Relaxed structures from a DFT study of the reaction TiCpCl3* → TiCl3* + (Cp)* on Si-terminated C54-TiSi2(111) precovered with 8.8 Cl per nm²

They can include metastable forms and reference structures, such as a clean host or a free molecule. Learned potentials proposed many of the starting structures, and made any amorphous part.

A slab (Cl12Si48Ti24), relaxed in rev-vdW-DF2 with the first 30 atoms held:
84
Lattice="11.8869 0 0 -3.2621 11.4608 0 0 0 27.5" pbc="T T F"
Si 0.07 2.651 6
Si 6.014 2.651 6
Si 2.945 6.471 6
Si 8.889 6.471 6
Si -0.123 10.292 6
Si 5.82 10.292 6
Si 3.042 1.896 6.934
Si 8.986 1.896 6.934
Si -0.026 5.716 6.934
Si 5.917 5.716 6.934
Si 2.849 9.536 6.934
Si 8.792 9.536 6.934
Ti 5.072 0.384 7.256
Ti 11.016 0.384 7.256
Ti 2.004 4.204 7.256
Ti 7.947 4.204 7.256
Ti -1.065 8.024 7.256
Ti 4.879 8.024 7.256
Ti -0.968 3.448 8.19
Ti 4.975 3.448 8.19
Ti 1.907 7.269 8.19
Ti 7.85 7.269 8.19
Ti -1.162 11.089 8.19
Ti 4.782 11.089 8.19
Si 1.062 1.936 8.512
Si 7.005 1.936 8.512
Si 3.937 5.757 8.512
Si 9.88 5.757 8.512
Si 0.868 9.577 8.512
Si 6.812 9.577 8.512
Si 6.866 5.043 9.405
Si 0.955 5.061 9.39
Si -2.146 8.866 9.42
Si 3.956 1.22 9.459
Si 9.921 1.2 9.465
Si 3.806 8.822 9.463
Si 8.821 3.483 9.653
Si 5.814 7.25 9.725
Si -0.176 7.279 9.657
Si 2.685 11.094 9.726
Si 8.663 11.118 9.69
Si 2.915 3.522 9.777
Si 5.969 2.68 10.546
Si 0.15 2.782 10.547
Si 8.804 6.553 10.586
Si -0.276 10.323 10.585
Si 5.677 10.305 10.574
Si 2.902 6.513 10.788
Ti -1.068 5.003 10.985
Ti 1.723 8.804 11.019
Ti 7.706 8.836 11.001
Ti 4.959 4.966 11.124
Ti 2.049 1.149 11.205
Ti 7.977 1.145 11.207
Ti -1.233 8.028 11.83
Ti 10.881 0.339 11.903
Si 9.937 2.765 11.884
Ti 7.809 4.141 11.941
Ti 4.846 8.034 11.921
Ti 4.927 0.308 12.034
Si 0.787 6.525 12.043
Si -2.279 10.277 12.09
Si 4.066 2.759 12.225
Ti 1.966 4.193 12.18
Si 6.971 6.565 12.186
Si 3.659 10.211 12.153
Si 0.248 2.431 12.911
Si 9.54 5.636 13.025
Si 6.306 2.399 13.142
Si 0.261 9.514 13.177
Si 6.441 9.571 13.191
Cl 9.088 0.372 13.543
Si 5.024 5.748 13.515
Cl 3.024 0.301 13.634
Cl 1.228 5.739 14.052
Cl 9.721 7.391 14.206
Cl 3.872 7.532 14.168
Cl 2.945 10.824 14.161
Cl 3.149 3.34 14.301
Cl 9.021 4.165 14.537
Cl 6.401 2.278 15.249
Cl 0.545 9.033 15.198
Cl 7.008 9.322 15.188
Cl 5.983 5.555 15.347
